Relaxed structures from a DFT study of these cases:
- tricarbonyl(1,3-cyclohexadiene)ruthenium adsorbed on a full inhibitor layer of butylphosphonic acid (bound by BuPO3H2 + OH* → PC4H10O3* + H2O; 3.4 per nm²) on amorphous SiO2 with 4.1 OH per nm²
- the reaction [C4H10O3P]* + Ru(chd)(CO)3 → [C4H10O3P]Ru(chd)(CO)2* + CO (Ru(chd)(CO)3 = tricarbonyl(1,3-cyclohexadiene)ruthenium) at a full inhibitor layer of butylphosphonic acid (bound by BuPO3H2 + OH* → PC4H10O3* + H2O; 3.4 per nm²) on amorphous SiO2 with 4.1 OH per nm²
- the reaction Ru(chd)(CO)3 → Ru(chd)(CO)2* + CO (Ru(chd)(CO)3 = tricarbonyl(1,3-cyclohexadiene)ruthenium) at a full inhibitor layer of butylphosphonic acid (bound by BuPO3H2 + OH* → PC4H10O3* + H2O; 3.4 per nm²) on amorphous SiO2 with 4.1 OH per nm²
- the reaction O-H* + Ru(chd)(CO)3 → O-Ru(CO)3(chd·H)* (Ru(chd)(CO)3 = tricarbonyl(1,3-cyclohexadiene)ruthenium) at a full inhibitor layer of butylphosphonic acid (bound by BuPO3H2 + OH* → PC4H10O3* + H2O; 3.4 per nm²) on amorphous SiO2 with 4.1 OH per nm²
- tricarbonyl(1,3-cyclohexadiene)ruthenium adsorbed on a full inhibitor layer of butylphosphonic acid (bound by BuPO3H2 + OH* → PC4H10O3* + H2O; 3.4 per nm²), less one molecule per cell, on amorphous SiO2 with 4.1 OH per nm²
- the reaction Ru(chd)(CO)3 → Ru(chd)(CO)2* + CO (Ru(chd)(CO)3 = tricarbonyl(1,3-cyclohexadiene)ruthenium) at a full inhibitor layer of butylphosphonic acid (bound by BuPO3H2 + OH* → PC4H10O3* + H2O; 3.4 per nm²), less one molecule per cell, on amorphous SiO2 with 4.1 OH per nm²
- the reaction O-H* + Ru(chd)(CO)3 → O-Ru(CO)3(chd·H)* (Ru(chd)(CO)3 = tricarbonyl(1,3-cyclohexadiene)ruthenium) at a full inhibitor layer of butylphosphonic acid (bound by BuPO3H2 + OH* → PC4H10O3* + H2O; 3.4 per nm²), less one molecule per cell, on amorphous SiO2 with 4.1 OH per nm²
- the reaction [C4H10O3P]* + Ru(chd)(CO)3 → [C4H10O3P]Ru(chd)(CO)2* + CO (Ru(chd)(CO)3 = tricarbonyl(1,3-cyclohexadiene)ruthenium) at a full inhibitor layer of butylphosphonic acid (bound by BuPO3H2 + OH* → PC4H10O3* + H2O; 3.4 per nm²), less one molecule per cell, on amorphous SiO2 with 4.1 OH per nm²

They can include metastable forms and reference structures, such as a clean host or a free molecule. Learned potentials proposed many of the starting structures, and made any amorphous part.

A slab (C24H56O70P4RuSi29), relaxed in r2SCAN+rVV10 with the first 34 atoms held:
184
Lattice="12.0481 0 0 -0.1842 12.0409 0 0 0 30" pbc="T T F"
H 6.495 8.504 6
H 1.397 2.37 6.221
H 5.891 4.253 6.189
H 11.44 11.547 6.236
O 0.269 11.591 6.618
O 0.771 2.226 6.933
O 8.161 3.645 7.092
H 10.633 4.226 7.212
Si 6.606 3.958 7.436
Si 6.571 8.685 7.449
Si 0.771 0.764 7.654
O 7.192 10.182 7.744
H 2.94 4.14 7.884
Si 9.444 3.98 8.027
O 5.941 2.668 8.148
O 7.549 7.546 8.092
O 5.076 8.57 8.086
O 2.237 0.405 8.21
O 6.488 5.182 8.481
O 9.145 0.083 8.704
O 11.695 0.874 8.784
O 9.067 5.368 8.81
O 3.884 10.753 8.875
O 9.703 2.679 8.951
Si 7.654 6.183 8.968
Si 7.948 10.878 9.001
Si 3.326 0.06 9.346
Si 10.2 1.178 9.301
Si 4.285 9.267 9.312
O 8.806 9.659 9.647
O 2.968 8.441 9.835
O 6.863 11.426 10.101
O 5.329 9.28 10.562
O 2.308 11.819 10.685
Si 3.016 4.301 9.336
O 3.03 5.897 9.496
O 4.473 1.162 9.658
Si 5.37 2.512 9.675
O 4.384 3.744 9.989
O 1.797 3.63 10.165
O 7.28 6.499 10.492
Si 2.833 7.034 10.59
O 6.52 2.611 10.829
O 10.336 1.089 10.901
Si 9.205 9.476 11.201
O 1.389 6.821 11.292
O 10.691 10.035 11.387
O 11.72 3.268 11.539
O 4.118 7.052 11.621
Si 1.284 3.332 11.678
O 9.037 7.967 11.722
Si 7.109 11.479 11.716
O 9.034 3.158 11.771
Si 10.447 2.354 11.92
Si 7.715 7.045 11.935
Si 5.012 8.413 11.932
Si 7.602 2.427 12.033
Si 2.013 0.325 12.128
O 7.951 0.85 12.062
O 8.176 10.339 12.105
O 1.989 1.956 12.204
O 0.306 11.895 12.307
O 6.447 7.925 12.521
O 1.622 4.612 12.654
Si 1.067 6.143 12.74
Si 11.441 10.635 12.678
H 4.749 5.783 12.775
O 5.896 11.28 12.777
O 8.172 5.818 12.853
O 4.025 9.253 12.894
O 0.347 9.418 13.139
O 5.46 5.289 13.217
O 2.737 11.617 13.246
O 11.579 6.206 13.279
O 10.755 1.794 13.394
O 7.148 2.747 13.556
O 1.818 7.178 13.763
O 10.338 11.186 13.75
Si 3.358 10.292 13.955
Si 1.07 8.543 14.287
Si 10.326 0.634 14.415
Si 8.494 5.542 14.412
Si 5.941 11.305 14.433
H 7.903 10.168 14.463
O 9.278 4.158 14.632
O 8.811 0.953 14.846
P 5.502 5.275 14.8
Si 11.123 6.642 14.805
O 2.242 9.504 14.847
Si 7.447 1.857 14.906
H 3.65 6.686 14.853
O 9.516 6.748 14.879
O 6.262 0.759 14.975
O 7.118 10.321 15.003
O 4.528 10.739 14.959
O 7.026 5.589 15.137
O 11.884 8.035 15.221
O 5.027 3.985 15.33
H 5.113 7.593 15.258
C 4.57 6.66 15.443
H 9.676 3.948 15.514
O 11.304 0.581 15.69
O 11.726 5.54 15.821
O 1.269 2.016 16.156
O 7.46 2.736 16.254
H 10.16 10.316 16.42
H 1.713 11.313 16.435
H 4.952 3.034 16.618
P 0.357 0.993 16.745
H 1.229 3.267 16.835
H 2.102 6.788 16.772
C 4.219 6.498 16.931
O 10.573 3.644 16.964
H 3.008 8.28 17.029
C 7.834 7.878 17.135
P 11.645 4.684 17.15
H 4.095 5.437 17.168
H 0.235 10.729 17.196
C 0.984 11.523 17.222
C 2.94 7.231 17.324
Ru 7.473 9.692 17.334
H 9.014 0.215 17.386
O 5.221 2.478 17.4
O 1.025 4.148 17.37
O 8.262 6.83 17.394
C 9.637 10.177 17.362
H 5.052 6.868 17.536
H 6.591 5.044 17.572
P 6.747 2.683 17.705
H 3.73 0.294 17.811
H 11.043 2.253 17.77
H 10.633 8.35 17.833
C 5.648 9.698 17.797
C 8.89 11.288 17.87
O 11.596 1.454 18.003
O 4.573 9.717 18.22
C 6.975 4.343 18.313
H 10.347 6.23 18.35
H 2.678 1.54 18.423
H 8.053 4.513 18.374
H 0.02 6.626 18.368
C 10.329 9.259 18.353
C 11.348 5.813 18.493
C 3.035 0.525 18.623
O 7.302 1.654 18.588
C 1.688 11.582 18.584
H 11.251 9.727 18.722
C 2.687 7.131 18.822
H 2.064 10.578 18.802
C 8.05 11.008 18.965
H 2.528 6.092 19.122
H 1.812 7.712 19.125
H 6.111 6.699 19.443
H 3.54 7.521 19.382
C 8.066 9.623 19.369
H 0.956 11.825 19.361
H 7.387 11.766 19.354
C 9.406 8.934 19.538
H 10.181 3.483 19.555
H 5.232 4.346 19.584
H 9.253 7.856 19.628
C 6.303 4.564 19.668
H 4.639 1.166 19.924
H 0.373 4.617 19.941
C 11.485 5.18 19.886
C 3.776 0.5 19.951
H 7.31 9.322 20.089
H 9.392 4.879 20.248
C 6.486 5.987 20.186
H 3.954 11.534 20.175
C 10.314 4.288 20.283
H 7.556 6.203 20.285
H 6.705 3.851 20.395
H 9.852 9.262 20.484
H 11.573 5.995 20.612
H 3.126 0.811 20.773
H 4.712 6.029 21.429
C 5.785 6.213 21.518
H 11.393 3.08 21.722
C 10.491 3.693 21.672
H 9.644 3.061 21.941
H 5.919 7.236 21.874
H 6.173 5.539 22.285
H 10.58 4.478 22.428

A slab (C16H48O68P4Si29), relaxed in r2SCAN+rVV10 with the first 34 atoms held:
165
Lattice="12.0481 0 0 -0.1842 12.0409 0 0 0 30" pbc="T T F"
H 6.495 8.504 6
H 1.397 2.37 6.221
H 5.891 4.253 6.189
H 11.44 11.547 6.236
O 0.269 11.591 6.618
O 0.771 2.226 6.933
O 8.161 3.645 7.092
H 10.633 4.226 7.212
Si 6.606 3.958 7.436
Si 6.571 8.685 7.449
Si 0.771 0.764 7.654
O 7.192 10.182 7.744
H 2.94 4.14 7.884
Si 9.444 3.98 8.027
O 5.941 2.668 8.148
O 7.549 7.546 8.092
O 5.076 8.57 8.086
O 2.237 0.405 8.21
O 6.488 5.182 8.481
O 9.145 0.083 8.704
O 11.695 0.874 8.784
O 9.067 5.368 8.81
O 3.884 10.753 8.875
O 9.703 2.679 8.951
Si 7.654 6.183 8.968
Si 7.948 10.878 9.001
Si 3.326 0.06 9.346
Si 10.2 1.178 9.301
Si 4.285 9.267 9.312
O 8.806 9.659 9.647
O 2.968 8.441 9.835
O 6.863 11.426 10.101
O 5.329 9.28 10.562
O 2.308 11.819 10.685
Si 3.005 4.298 9.331
O 3.015 5.894 9.466
O 4.472 1.162 9.66
Si 5.357 2.517 9.661
O 4.37 3.742 9.991
O 1.789 3.611 10.157
O 7.333 6.46 10.524
Si 2.862 7.024 10.577
O 6.535 2.638 10.776
O 10.353 1.105 10.903
Si 9.198 9.487 11.214
O 1.42 6.802 11.29
O 10.677 10.047 11.455
O 11.735 3.281 11.587
O 4.149 7.029 11.581
Si 1.303 3.319 11.679
O 9.036 7.979 11.746
Si 7.094 11.494 11.706
O 9.04 3.168 11.78
Si 10.455 2.36 11.937
Si 4.992 8.393 11.925
O 7.948 0.869 12.023
Si 7.598 2.442 11.982
Si 7.698 7.08 11.965
Si 2.021 0.301 12.136
O 8.17 10.363 12.11
O 1.986 1.934 12.209
O 0.329 11.843 12.354
O 6.447 7.98 12.501
O 1.714 4.585 12.649
Si 1.169 6.122 12.744
O 5.857 11.327 12.734
Si 11.441 10.611 12.758
O 4 9.244 12.876
O 8.042 5.939 13.038
O 0.291 9.355 13.236
O 11.694 6.147 13.32
O 2.765 11.619 13.252
O 10.754 1.782 13.409
O 7.029 2.771 13.467
O 1.928 7.169 13.751
O 10.38 11.2 13.86
Si 3.372 10.283 13.954
H 4.471 5.498 14.129
Si 1.139 8.496 14.315
H 7.871 10.204 14.275
Si 10.254 0.663 14.446
O 5.139 6.155 14.361
Si 5.939 11.303 14.393
O 9.211 4.133 14.538
Si 8.569 5.596 14.524
O 8.701 0.957 14.721
Si 7.36 1.866 14.791
O 6.18 0.776 14.934
Si 11.326 6.504 14.883
O 2.258 9.515 14.867
O 7.139 10.339 14.887
O 9.729 6.649 15.019
O 4.552 10.704 14.954
O 0.014 7.898 15.328
H 9.681 3.865 15.388
O 7.323 5.823 15.564
O 11.064 0.812 15.826
O -0.033 5.375 15.824
P 5.765 5.894 15.802
H 5.924 8.222 16.045
O 7.371 2.818 16.1
O 5.178 4.701 16.44
H 3.407 7.051 16.543
O 0.962 3.276 16.601
O 10.45 3.59 16.7
C 5.55 7.423 16.694
H -0.081 10.325 16.704
H 10.211 10.402 16.821
P 11.798 4.201 16.867
H 3.839 8.711 16.882
H 0.887 2.343 17.044
C 4.091 7.679 17.129
H 9.401 8.415 17.179
P 11.371 0.426 17.333
C 11.141 10.677 17.331
H 5.231 3.283 17.381
P 7.157 2.478 17.64
H 6.224 7.392 17.557
O 0.637 1.015 17.701
O 5.606 2.495 17.854
O 7.754 1.172 18.014
H 11.746 8.077 18.019
H 9.234 0.978 18.063
H 8.885 3.984 18.129
H 7.304 4.769 18.131
C 9.594 8.12 18.211
O 10.243 0.933 18.256
H 9.45 7.037 18.26
C 7.854 3.89 18.481
C -0.039 4.94 18.481
H 3.441 5.313 18.543
H 0.924 5.464 18.484
H 11.228 5.695 18.615
C 3.834 7.452 18.618
C 10.991 8.524 18.675
C 11.201 10.039 18.719
H 2.801 7.751 18.831
H 8.829 8.582 18.841
H 5.092 5.708 18.975
C 4.054 6.024 19.102
H 4.469 8.138 19.19
H 0.12 10.267 19.175
H 0.655 3.116 19.408
H 10.436 10.492 19.357
H 10.986 3.384 19.574
C 11.956 3.893 19.596
H 11.171 8.12 19.677
C 7.796 3.783 20.003
H 3.808 5.932 20.162
H 8.399 2.93 20.331
H 6.77 3.585 20.333
H 9.309 5.281 20.277
H 7.673 5.901 20.35
C 8.306 5.061 20.661
C 0.143 4.501 20.973
H 1.114 5.009 20.981
H 11.439 5.275 21.167
H 0.875 2.695 21.918
H 11.186 2.93 22.075
C 0.1 3.449 22.072
C 8.342 4.973 22.179
H 8.997 4.162 22.507
H 7.346 4.778 22.583
H 8.708 5.899 22.626
H 0.248 3.89 23.059

A slab (C25H56O71P4RuSi29), relaxed in r2SCAN+rVV10 with the first 34 atoms held:
186
Lattice="12.0481 0 0 -0.1842 12.0409 0 0 0 30" pbc="T T F"
H 6.495 8.504 6
H 1.397 2.37 6.221
H 5.891 4.253 6.189
H 11.44 11.547 6.236
O 0.269 11.591 6.618
O 0.771 2.226 6.933
O 8.161 3.645 7.092
H 10.633 4.226 7.212
Si 6.606 3.958 7.436
Si 6.571 8.685 7.449
Si 0.771 0.764 7.654
O 7.192 10.182 7.744
H 2.94 4.14 7.884
Si 9.444 3.98 8.027
O 5.941 2.668 8.148
O 7.549 7.546 8.092
O 5.076 8.57 8.086
O 2.237 0.405 8.21
O 6.488 5.182 8.481
O 9.145 0.083 8.704
O 11.695 0.874 8.784
O 9.067 5.368 8.81
O 3.884 10.753 8.875
O 9.703 2.679 8.951
Si 7.654 6.183 8.968
Si 7.948 10.878 9.001
Si 3.326 0.06 9.346
Si 10.2 1.178 9.301
Si 4.285 9.267 9.312
O 8.806 9.659 9.647
O 2.968 8.441 9.835
O 6.863 11.426 10.101
O 5.329 9.28 10.562
O 2.308 11.819 10.685
Si 3.005 4.314 9.331
O 3.068 5.906 9.491
O 4.48 1.156 9.663
Si 5.36 2.515 9.667
O 4.352 3.723 9.993
O 1.759 3.675 10.153
O 7.302 6.477 10.512
Si 2.868 7.037 10.593
O 6.516 2.674 10.81
O 10.362 1.097 10.898
Si 9.2 9.465 11.203
O 1.416 6.81 11.28
O 10.707 9.975 11.362
O 11.72 3.289 11.606
O 4.111 7.082 11.648
O 9.061 3.164 11.748
Si 1.283 3.359 11.671
Si 7.118 11.479 11.733
O 9.017 7.959 11.75
Si 10.46 2.34 11.943
O 7.96 0.876 11.952
Si 7.623 2.439 11.973
Si 7.669 7.076 11.959
Si 4.984 8.439 11.953
Si 1.974 0.355 12.087
O 8.219 10.371 12.099
O 1.98 1.98 12.18
O 0.271 11.907 12.198
O 6.423 7.965 12.525
Si 11.518 10.584 12.603
O 1.679 4.61 12.665
Si 1.14 6.145 12.73
O 4.028 9.334 12.91
O 5.966 11.329 12.867
O 7.993 5.878 12.984
O 0.503 9.393 12.971
O 11.643 6.206 13.248
O 2.654 11.675 13.233
O 10.765 1.714 13.405
O 7.179 2.741 13.512
O 1.896 7.165 13.772
O 10.52 11.078 13.794
Si 3.322 10.384 13.936
Si 1.143 8.561 14.199
O 9.477 4.136 14.338
H 4.283 5.555 14.312
Si 10.298 0.509 14.365
Si 8.617 5.479 14.409
Si 5.933 11.329 14.543
O 8.722 0.712 14.575
O 5.129 5.918 14.604
Si 7.512 1.783 14.794
Si 11.237 6.662 14.769
O 2.221 9.569 14.837
O 9.635 6.661 14.936
O 4.399 10.96 14.952
O 6.248 0.836 15.065
O 11.911 8.113 15.106
H 9.972 3.839 15.154
O 6.907 10.316 15.261
H 8.969 9.477 15.4
O 7.365 5.402 15.482
O 5.465 3.62 15.68
P 5.845 5.051 15.718
O 10.991 0.607 15.825
O -0.058 5.704 15.841
O 7.976 2.65 16.111
O 1.352 3.727 16.186
O 4.238 8.234 16.196
H 7.721 7.527 16.276
H 0.418 10.448 16.329
H 1.342 2.713 16.418
O 10.854 3.517 16.449
C 9.085 9.254 16.455
C 5.093 8.862 16.616
H 10.102 8.872 16.625
P 0.017 4.358 16.652
O 1.136 1.361 16.887
H 8.737 11.461 16.903
C 8.022 8.289 16.981
P 11.955 0.547 17.058
H 5.803 2.826 17.116
H 3.391 6.039 17.064
C 5.511 5.71 17.344
Ru 6.54 9.827 17.31
C 8.79 10.459 17.304
C 0.187 10.878 17.305
H 5.848 6.744 17.414
H 2.096 8.837 17.578
P 7.839 2.454 17.668
H 3.793 4.475 17.742
H 11.368 10.346 17.703
C 5.397 11.437 17.703
C 4.054 5.538 17.775
H 2.227 11.316 17.772
O 6.289 2.484 17.924
H 6.149 5.127 18.013
O 4.781 0.096 18.102
H 8.087 4.797 18.084
H 9.353 7.058 18.134
H 10.085 1.066 18.176
O 8.487 1.215 18.172
H 9.595 3.909 18.18
C 1.402 10.769 18.23
O 11.083 0.966 18.285
C 0.212 4.925 18.341
H 1.028 5.653 18.325
C 8.506 7.741 18.304
C 8.545 3.885 18.471
C 1.825 9.332 18.517
H 11.353 5.479 18.609
H -0.065 8.26 18.573
C 8.615 10.248 18.644
H 7.731 7.151 18.799
H 1.402 3.275 19.048
C 6.133 9.261 19.029
H 2.736 9.363 19.125
C 3.818 6.087 19.179
H 3.998 7.167 19.186
C 0.762 8.516 19.241
C 8.946 8.903 19.233
H 1.185 11.274 19.179
H 11.738 3.06 19.289
C 0.489 3.805 19.341
H 8.437 11.097 19.296
H 2.762 5.955 19.426
H 10.034 8.883 19.366
H 1.167 7.58 19.627
C 8.394 3.768 19.993
H 5.723 5.649 20.145
O 5.815 8.914 20.079
H 0.353 9.073 20.09
H 4.553 4.328 20.214
H 8.523 8.798 20.233
H 9.017 2.936 20.34
H 7.363 3.51 20.258
C 4.661 5.416 20.256
H 9.754 5.402 20.338
H 8.068 5.833 20.503
C 8.793 5.044 20.726
C 0.623 4.305 20.775
H 1.441 5.03 20.842
H 11.762 4.847 21.058
H 4.364 5.75 21.251
H 1.791 2.634 21.511
H 0.052 2.436 21.71
C 0.866 3.164 21.753
C 8.885 4.842 22.231
H 9.645 4.097 22.478
H 7.933 4.49 22.635
H 9.144 5.769 22.745
H 0.944 3.523 22.78

A slab (C25H56O71P4RuSi29), relaxed in r2SCAN+rVV10 with the first 34 atoms held:
186
Lattice="12.0481 0 0 -0.1842 12.0409 0 0 0 30" pbc="T T F"
H 6.495 8.504 6
H 1.397 2.37 6.221
H 5.891 4.253 6.189
H 11.44 11.547 6.236
O 0.269 11.591 6.618
O 0.771 2.226 6.933
O 8.161 3.645 7.092
H 10.633 4.226 7.212
Si 6.606 3.958 7.436
Si 6.571 8.685 7.449
Si 0.771 0.764 7.654
O 7.192 10.182 7.744
H 2.94 4.14 7.884
Si 9.444 3.98 8.027
O 5.941 2.668 8.148
O 7.549 7.546 8.092
O 5.076 8.57 8.086
O 2.237 0.405 8.21
O 6.488 5.182 8.481
O 9.145 0.083 8.704
O 11.695 0.874 8.784
O 9.067 5.368 8.81
O 3.884 10.753 8.875
O 9.703 2.679 8.951
Si 7.654 6.183 8.968
Si 7.948 10.878 9.001
Si 3.326 0.06 9.346
Si 10.2 1.178 9.301
Si 4.285 9.267 9.312
O 8.806 9.659 9.647
O 2.968 8.441 9.835
O 6.863 11.426 10.101
O 5.329 9.28 10.562
O 2.308 11.819 10.685
Si 3.006 4.314 9.332
O 3.061 5.906 9.495
O 4.479 1.157 9.662
Si 5.361 2.515 9.668
O 4.355 3.725 9.992
O 1.762 3.671 10.154
O 7.299 6.478 10.511
Si 2.865 7.039 10.597
O 6.517 2.667 10.811
O 10.362 1.097 10.899
Si 9.201 9.462 11.202
O 1.414 6.815 11.29
O 10.709 9.969 11.36
O 11.72 3.29 11.602
O 4.11 7.082 11.649
O 9.061 3.162 11.748
Si 1.283 3.359 11.672
O 9.017 7.956 11.749
Si 7.119 11.476 11.733
Si 10.462 2.34 11.942
O 7.962 0.872 11.964
Si 7.624 2.437 11.975
Si 7.667 7.076 11.958
Si 4.984 8.44 11.952
Si 1.973 0.354 12.087
O 8.22 10.368 12.098
O 1.977 1.979 12.182
O 0.27 11.904 12.198
O 6.423 7.967 12.525
Si 11.516 10.582 12.602
O 1.679 4.61 12.665
Si 1.14 6.145 12.739
O 4.026 9.333 12.909
O 5.965 11.322 12.863
O 7.987 5.876 12.98
O 0.502 9.393 12.975
O 2.653 11.676 13.234
O 11.646 6.2 13.266
O 10.77 1.717 13.404
O 7.182 2.742 13.513
O 1.894 7.165 13.783
O 10.511 11.079 13.785
Si 3.322 10.384 13.935
Si 1.14 8.564 14.205
O 9.471 4.143 14.343
Si 10.313 0.512 14.368
Si 8.611 5.487 14.408
H 4.261 5.627 14.354
Si 5.935 11.326 14.538
O 8.742 0.727 14.604
O 5.122 5.968 14.633
Si 7.517 1.786 14.796
Si 11.229 6.67 14.78
O 2.222 9.57 14.839
O 9.625 6.674 14.929
O 4.401 10.959 14.95
O 6.255 0.833 15.056
O 11.907 8.12 15.111
H 9.963 3.846 15.162
O 6.907 10.313 15.257
H 8.968 9.463 15.4
O 7.358 5.413 15.48
O 5.436 3.653 15.682
P 5.837 5.079 15.729
O 11.048 0.59 15.808
O -0.088 5.724 15.878
O 7.95 2.669 16.111
O 1.334 3.746 16.135
H 7.71 7.531 16.296
O 4.207 8.253 16.264
H 1.344 2.744 16.396
H 0.714 10.565 16.447
O 10.842 3.519 16.456
C 9.083 9.251 16.457
H 10.097 8.864 16.63
P 0.007 4.359 16.652
C 5.08 8.878 16.651
H 8.738 11.463 16.876
O 1.124 1.413 16.951
C 8.015 8.298 16.994
P 11.959 0.568 17.082
H 5.777 2.857 17.109
H 3.404 6.015 17.099
Ru 6.541 9.846 17.31
C 8.795 10.467 17.293
C 5.535 5.734 17.363
H 5.872 6.769 17.42
C 0.242 10.923 17.366
H 11.407 10.308 17.553
P 7.807 2.461 17.666
C 5.385 11.455 17.677
C 4.087 5.567 17.827
H 2.268 9.09 17.85
O 6.258 2.514 17.92
H 3.843 4.501 17.864
H 6.188 5.156 18.022
O 4.752 0.106 18.055
H 10.039 1.061 18.149
H 8.138 4.8 18.071
O 8.438 1.208 18.157
H 9.601 3.846 18.225
H 9.337 7.066 18.161
O 11.034 0.963 18.277
C 0.244 4.888 18.349
H 1.1 5.569 18.331
C 8.498 7.761 18.323
H 2.067 11.541 18.302
H 0.022 8.236 18.431
C 8.541 3.871 18.481
C 1.245 10.859 18.523
H 11.42 5.488 18.632
C 8.628 10.272 18.636
H 7.716 7.188 18.828
C 1.793 9.456 18.767
H 1.319 3.137 19.004
C 6.142 9.314 19.043
H 4.016 7.284 19.128
C 3.866 6.202 19.197
C 0.735 8.463 19.229
C 8.957 8.93 19.234
H 11.658 3.073 19.326
C 0.472 3.746 19.337
H 10.046 8.904 19.349
H 8.453 11.126 19.28
H 0.768 11.225 19.439
H 2.82 6.061 19.478
H 1.181 7.52 19.544
H 2.582 9.521 19.524
C 8.338 3.775 19.998
H 5.805 5.864 20.135
H 0.177 8.862 20.081
O 5.83 8.997 20.103
H 7.277 3.643 20.234
H 8.547 8.839 20.241
H 4.656 4.539 20.344
C 4.751 5.627 20.297
H 8.849 2.877 20.36
H 9.886 5.215 20.386
H 8.268 5.872 20.48
C 8.872 4.996 20.738
C 0.72 4.23 20.761
H 1.61 4.869 20.786
H 11.933 4.861 21.086
H 4.478 6.036 21.271
H 1.751 2.451 21.443
H 0.013 2.425 21.727
C 0.896 3.068 21.729
C 8.879 4.803 22.247
H 9.521 3.965 22.529
H 7.874 4.589 22.618
H 1.059 3.415 22.751
H 9.243 5.692 22.764

A slab (C25H56O71P4RuSi29), relaxed in r2SCAN+rVV10 with the first 34 atoms held:
186
Lattice="12.0481 0 0 -0.1842 12.0409 0 0 0 30" pbc="T T F"
H 6.495 8.504 6
H 1.397 2.37 6.221
H 5.891 4.253 6.189
H 11.44 11.547 6.236
O 0.269 11.591 6.618
O 0.771 2.226 6.933
O 8.161 3.645 7.092
H 10.633 4.226 7.212
Si 6.606 3.958 7.436
Si 6.571 8.685 7.449
Si 0.771 0.764 7.654
O 7.192 10.182 7.744
H 2.94 4.14 7.884
Si 9.444 3.98 8.027
O 5.941 2.668 8.148
O 7.549 7.546 8.092
O 5.076 8.57 8.086
O 2.237 0.405 8.21
O 6.488 5.182 8.481
O 9.145 0.083 8.704
O 11.695 0.874 8.784
O 9.067 5.368 8.81
O 3.884 10.753 8.875
O 9.703 2.679 8.951
Si 7.654 6.183 8.968
Si 7.948 10.878 9.001
Si 3.326 0.06 9.346
Si 10.2 1.178 9.301
Si 4.285 9.267 9.312
O 8.806 9.659 9.647
O 2.968 8.441 9.835
O 6.863 11.426 10.101
O 5.329 9.28 10.562
O 2.308 11.819 10.685
Si 3.01 4.297 9.335
O 2.998 5.891 9.488
O 4.47 1.164 9.657
Si 5.365 2.513 9.672
O 4.382 3.747 9.986
O 1.798 3.603 10.161
O 7.316 6.458 10.517
Si 2.859 7.031 10.591
O 6.514 2.605 10.83
O 10.328 1.094 10.901
Si 9.205 9.47 11.207
O 1.418 6.827 11.318
O 11.705 3.277 11.531
O 10.686 10.02 11.455
O 4.148 7.034 11.59
Si 1.272 3.313 11.668
O 9.038 7.957 11.732
Si 7.097 11.474 11.709
O 9.011 3.164 11.805
Si 10.431 2.363 11.914
Si 7.679 7.088 11.948
Si 4.984 8.409 11.926
Si 7.581 2.414 12.044
Si 2.016 0.297 12.139
O 7.95 0.842 12.073
O 8.181 10.346 12.102
O 1.949 1.931 12.213
O 0.328 11.822 12.344
O 6.455 8.021 12.475
O 1.628 4.583 12.653
O 5.857 11.277 12.723
Si 1.122 6.127 12.753
O 3.946 9.253 12.837
Si 11.437 10.598 12.76
O 7.967 5.936 13.031
O 11.636 6.208 13.308
O 0.273 9.338 13.259
O 2.753 11.623 13.27
O 10.744 1.809 13.386
O 7.08 2.717 13.557
O 1.905 7.136 13.794
O 10.374 11.212 13.845
Si 3.365 10.278 13.956
H 3.979 6.677 14.249
H 7.857 10.055 14.171
Si 1.119 8.488 14.344
Si 10.318 0.68 14.444
O 4.907 6.89 14.441
Si 5.975 11.221 14.383
Si 8.374 5.811 14.587
Si 11.189 6.582 14.842
O 7.198 10.278 14.837
O 8.809 1.012 14.877
Si 7.39 1.81 14.889
O 8.913 4.331 14.869
O 9.599 6.852 14.935
O 2.256 9.497 14.871
O 4.577 10.643 14.932
O 6.251 0.678 14.954
O -0.014 7.891 15.354
O 7.072 6.274 15.485
O 5.096 4.616 15.556
P 5.514 6.033 15.631
O 11.345 0.825 15.693
H 9.317 4.12 15.746
O 11.666 5.333 15.771
O 7.307 2.668 16.263
H 3.237 7.695 16.278
H 4.914 3.503 16.664
H 2.978 6.12 17.036
C 5.019 6.869 17.128
C 3.497 7.081 17.142
O 10.208 3.839 17.162
P 11.427 4.72 17.215
H 5.543 7.826 17.177
H 10.555 10.605 17.153
H 0.272 10.724 17.207
P 11.489 0.775 17.269
O 5.048 2.803 17.373
O 3.137 11.488 17.383
H 0.685 2.951 17.621
O 0.683 4.022 17.611
O 0.627 1.574 17.678
H 10.03 2.265 17.678
P 6.567 2.605 17.669
C 11.394 11.082 17.672
H 7.139 4.902 17.788
O 10.128 1.287 17.854
O 7.258 9.273 17.888
H 5.346 6.266 17.98
H 10.339 6.68 17.965
C 4.13 11.568 17.968
H 0.04 6.775 18.175
H 1.994 8.158 18.227
C 6.644 10.209 18.202
C 11.22 6.121 18.305
O 6.848 1.378 18.445
C 3.014 7.797 18.402
C 7.212 4.062 18.486
H 8.281 3.889 18.638
H 3.627 8.692 18.552
Ru 5.646 11.516 19.076
H 11.296 9.647 19.244
C 11.368 10.737 19.164
H 1.449 10.88 19.423
H 2.406 6.036 19.513
C 3.037 6.919 19.646
H 10.455 11.137 19.617
H 5.442 4.495 19.655
C 6.522 4.381 19.81
C 11.064 5.706 19.768
H 6.919 6.502 19.801
H 0.767 0.268 19.925
H 10.231 5.002 19.861
H 4.047 6.569 19.871
C 0.543 11.217 19.939
H 11.962 5.168 20.089
H 9.934 7.444 20.34
H 3.605 10.007 20.281
H 6.645 3.534 20.491
H 8.18 5.533 20.529
C 7.093 5.639 20.457
H 2.684 7.465 20.524
C 4.599 10.376 20.527
H 11.664 7.601 20.572
H 5.503 8.444 20.556
C 10.826 6.904 20.679
O 9.301 2.615 20.805
H 7.638 9.272 20.784
C 7.018 11.321 20.844
H 8.019 11.735 20.773
C 9.993 1.733 20.923
C 4.65 11.747 21.003
C 6.151 0.192 21.141
H 3.966 0.338 21.147
C 5.497 9.343 21.179
H 6.336 1.252 21.282
C 6.926 9.89 21.339
H 0.557 9.621 21.411
C 0.538 10.714 21.375
C 6.517 5.908 21.84
H 5.432 6.027 21.802
H 11.689 11.046 21.903
H 1.407 11.076 21.928
C 10.669 6.506 22.139
H 5.081 9.041 22.15
H 9.824 5.826 22.272
H 6.933 6.819 22.274
H 7.235 9.847 22.392
H 6.737 5.08 22.518
H 11.564 5.996 22.504
H 10.498 7.377 22.772
